Relaxed structures from a DFT study of interstitial H in a stack of amorphous HfO2 between TaN(001) electrodes with 4.8 more O per nm²

They can include metastable forms and reference structures, such as a clean host or a free molecule. Learned potentials proposed many of the starting structures, and made any amorphous part.

A periodic cell (HHf57N65O126Ta65), relaxed in HSE06:
314
Lattice="11.2093 0 0 0 11.2093 0 -0.2153 0.2225 28.7962" pbc="T T T"
Ta 10.75 0.155 0.032
Ta 7.088 6.238 0.041
Ta 3.622 1.124 0.081
N 5.825 1.328 0.099
Ta 7.879 1.911 0.108
Ta 1.034 2.743 0.138
Ta 5.516 3.597 0.115
Ta 1.957 9.745 0.098
N 4.141 10.156 0.15
N 8.329 10.793 0.129
N 3.262 3.203 0.204
Ta 9.732 4.253 0.158
N 5.017 5.71 0.177
N 9.237 6.548 0.247
N 6.82 8.332 0.22
N 11.044 9.238 0.177
N 0.568 4.854 0.254
N 2.325 7.616 0.267
N 2.837 5.403 1.556
N 0.177 7.029 2.023
N 8.964 8.737 2.048
Ta 1.629 0.49 2.103
Ta 10.261 2.349 2.106
Ta 7.524 3.889 2.087
N 4.551 7.968 2.136
N 6.18 10.387 2.088
N 3.719 1.239 2.171
Ta 8.313 10.751 2.249
N 10.587 0.087 2.337
N 8.106 1.738 2.281
Ta 3.167 3.451 2.305
N 5.369 3.543 2.341
N 7.026 6.104 2.279
N 1.997 9.491 2.309
Ta 4.024 10.219 2.295
Ta 5.913 1.312 2.358
N 1.15 2.746 2.399
N 9.738 4.464 2.419
Ta 0.829 4.994 2.366
Ta 4.828 5.736 2.407
Ta 9.178 6.628 2.396
Ta 2.397 7.319 2.364
Ta 6.806 8.366 2.357
Ta 11.108 9.135 2.365
N 1.567 0.6 4.33
Ta 3.704 0.866 4.29
N 10.1 2.213 4.328
N 7.479 3.969 4.341
Ta 0.334 7.043 4.28
Ta 4.506 7.751 4.345
Ta 7.887 1.782 4.44
Ta 8.753 8.624 4.362
Ta 6.328 10.605 4.395
N 8.543 10.853 4.404
N 3.17 3.066 4.501
Ta 5.229 3.714 4.534
Ta 2.854 5.332 4.539
Ta 7.292 6.184 4.473
N 10.902 9.108 4.526
Ta 1.849 9.684 4.513
N 4.128 9.958 4.54
Ta 10.665 0.107 4.631
N 5.713 1.555 4.579
Ta 1.055 2.672 4.642
N 0.637 4.878 4.581
N 9.474 6.552 4.566
N 2.401 7.562 4.617
N 6.586 8.36 4.601
Ta 9.687 4.398 4.673
N 5.078 5.79 4.694
N 3.534 0.937 6.498
Ta 1.39 0.697 6.623
N 7.926 1.785 6.623
Ta 10.111 2.441 6.601
Ta 7.735 3.995 6.583
N 0.25 7.046 6.633
N 4.437 7.936 6.596
N 8.801 8.736 6.605
N 6.324 10.6 6.565
Ta 8.49 10.796 6.598
Ta 3.375 3.088 6.705
N 5.552 3.68 6.687
Ta 0.606 4.741 6.714
N 7.166 6.189 6.665
Ta 9.338 6.751 6.723
Ta 10.991 9.304 6.673
N 1.986 9.767 6.664
Ta 5.651 1.486 6.775
N 2.775 5.324 6.751
Ta 6.553 8.376 6.841
Ta 4.21 10.115 6.79
N 10.49 0.262 6.929
Ta 2.315 7.6 6.854
N 1.116 2.761 6.955
N 9.753 4.611 7.028
Ta 4.983 5.799 6.98
N 1.571 0.53 8.741
N 10.126 2.339 8.727
N 8.404 10.816 8.707
Ta 3.8 0.97 8.793
Ta 8.045 2.12 8.772
N 3.124 3.071 8.829
N 7.614 4.11 8.78
N 0.67 5.093 8.801
N 9.287 6.806 8.841
Ta 6.316 10.321 8.782
N 5.965 1.45 8.948
Ta 5.262 3.648 8.908
Ta 7.17 6.163 8.888
Ta 4.598 7.842 8.921
N 10.916 9.213 8.92
Ta 1.99 9.518 8.879
Ta 2.856 5.244 8.984
Ta 0.387 7.242 8.954
N 2.532 7.365 9.027
N 6.869 8.279 9.046
N 4.111 9.975 8.99
Ta 10.399 11.165 9.136
Ta 9.889 4.487 9.32
N 4.997 5.742 9.278
Ta 0.933 2.434 9.434
Ta 8.797 8.726 9.679
O 11.099 0.979 10.633
O 7.952 2.202 10.757
O 5.137 3.433 10.846
O 11.053 3.564 10.764
O 6.201 10.516 10.765
O 4.031 0.784 10.87
O 2.629 4.945 10.896
O 7.179 5.882 10.866
O 2.215 9.607 10.921
O 9.476 10.264 10.87
O 9.723 5.411 11.045
O 0.653 7.162 10.977
O 4.684 7.904 11.032
O 1.9 2.232 11.124
Hf 6.012 1.314 11.307
O 8.502 8.098 11.435
Hf 5.293 6 11.559
Hf 4.24 9.955 11.585
Hf 0.661 5.26 11.928
Hf 3.42 3.13 12.237
Hf 0.794 0.991 12.466
Hf 8.609 6.255 12.528
Hf 1.331 8.547 12.492
Hf 8.76 2.576 12.614
O 0.236 10.283 12.678
O 7.493 1.053 12.828
Hf 9.358 9.626 12.823
O 5.191 2.353 12.995
O 7.875 4.325 13.021
O 4.303 4.933 12.986
O 6.504 6.675 13.048
O 5.244 10.974 13.008
O 10.387 7.953 13.141
O 1.833 4.09 13.218
O 3.197 9.153 13.24
O 10.527 1.972 13.346
O 1.621 6.608 13.323
O 2.55 1.381 13.367
O 10.483 5.425 13.453
O 7.749 8.948 14.104
Hf 5.994 1.06 14.287
O 9.428 10.855 14.437
Hf 2.993 5.254 14.55
O 4.266 6.967 14.643
O 8.425 2.557 14.709
O 8.394 6.266 14.817
Hf -0.1 6.827 14.838
Hf 6.326 7.574 14.824
O 1.206 8.671 14.764
O 3.345 3.245 15.137
Hf 7.43 4.351 15.069
O 0.651 0.533 15.194
Hf 3.254 8.532 15.329
Hf 2.55 1.235 15.376
Hf 9.956 1.474 15.528
O 4.46 0.684 15.583
O 5.158 9.211 15.665
O 7.035 11.313 15.733
O 1.699 6.347 15.834
O 10.085 8.422 15.764
O 6.094 3.053 15.893
Hf 8.379 9.763 15.927
O 6.254 5.884 16.081
Hf 0.399 9.875 16.167
O 10.941 2.935 16.408
O 2.526 10.322 16.463
O 10.565 5.807 16.622
O 7.348 8.086 16.607
O 3.7 5.177 16.785
O 8.378 4.321 16.868
O 9.913 10.84 16.856
Hf 4.314 3.271 16.979
Hf 8.639 6.492 16.976
Hf 5.481 10.749 17.035
O 2.64 2.057 17.221
O 3.527 7.712 17.271
O 8.836 1.683 17.505
O 5.408 1.602 17.841
Hf 10.382 4.119 17.897
Hf 2.119 6.29 17.864
Hf 5.237 6.463 17.856
O 0.852 8.866 17.883
O 7.224 10.211 17.915
Hf 7.231 2.741 18.07
O 0.791 0.472 18.16
O 9.383 7.955 18.185
O 5.713 4.304 18.402
O 1.267 4.399 18.478
H 9.382 5.691 18.586
O 7.264 6.414 18.677
Hf 2.287 10.28 18.723
Hf 10.019 0.478 18.766
O 4.427 10.643 18.784
Hf 1.681 2.294 18.966
O 5.588 8.171 19.104
Hf 7.636 8.603 19.09
O 10.86 2.438 19.176
O 3.649 3.079 19.229
O 3.74 5.964 19.182
O 8.526 3.649 19.367
O 0.923 6.807 19.532
Hf 10.805 8.425 19.599
O 9.317 9.953 19.6
Hf 4.708 1.313 19.819
O 6.788 1.592 19.792
O 2.663 0.81 19.962
O 0.718 10.061 20.112
O 2.932 9.012 20.177
Hf 4.582 4.508 20.347
O 10.419 4.885 20.348
Hf 8.309 5.442 20.283
O 9.176 1.197 20.483
O 8.763 7.434 20.632
Hf 4.84 9.072 20.816
Hf 1.145 5.391 21.049
O 7.069 9.412 21.019
Hf 10.048 2.921 21.051
O 6.404 4.935 21.187
Hf 7.503 0.354 21.295
O 1.038 3.164 21.314
O 5.331 11.266 21.361
O 4.92 2.76 21.482
O 3.135 5.018 21.65
O 4.826 7.409 21.844
O 10.922 8.475 21.784
Hf 1.698 9.524 21.872
O 8.627 4.197 22.107
O 1.933 7.218 22.122
Hf 8.702 8.612 22.362
O 3.61 9.917 22.426
O 8.934 10.625 22.466
O 0.895 11.246 22.64
O 7.228 1.694 22.715
O 10.418 1.912 22.736
Hf 6.35 3.528 22.806
O 0.169 5.375 22.77
Hf 3.743 6.41 23.137
O 9.384 6.893 23.184
Hf 4.476 0.269 23.334
Hf 1.116 2.331 23.298
Hf 0.351 7.369 23.517
Hf 10.4 11.134 23.741
Hf 9.473 4.917 23.84
O 2.857 1.347 23.922
O 4.849 4.721 23.876
O 7.475 8.43 24.033
O 1.533 9.006 24.048
O 6.263 10.839 24.044
O 10.096 9.066 24.228
O 5.302 2.134 24.353
O 2.158 3.766 24.371
O 7.579 3.487 24.558
O 2.188 6.593 24.623
O 4.594 7.932 24.555
O 10.783 3.577 24.669
O 9.073 1.02 24.84
O 0.52 1.122 25.012
Hf 7.131 1.344 25.05
O 8.144 5.831 25.036
O 3.806 10.414 25.037
O 10.729 6.271 25.093
Hf 8.993 7.669 25.33
Hf 6.101 9.259 25.318
Hf 3.967 3.427 25.39
Hf 2.895 8.422 25.511
Hf 1.013 4.892 25.693
Hf 2.292 0.377 25.765
Hf 10.09 2.27 26.304
Hf 7.409 4.489 26.413
O 6.367 11.165 26.548
O 2.89 4.724 26.614
O 7.866 8.927 26.564
O 3.397 1.697 26.707
O 7.833 2.262 26.803
O 5.422 3.808 26.797
O 1.947 9.856 26.818
O 0.666 3.199 26.923
O 9.43 4.328 26.87
O 10.324 0.353 26.982
O 6.794 6.386 26.992
O 1.045 6.476 27.123
O 3.533 7.25 27.102
O 10.056 7.986 27.084
O 5.104 9.113 27.111
Ta 2.64 5.846 28.282
Ta 8.75 8.873 28.409
Ta 6.014 10.567 28.355
N 1.363 0.902 28.607
Ta -0.031 7.276 28.63
N 9.836 2.396 28.666
N 7.384 4.322 28.663
Ta 4.37 8.112 28.72
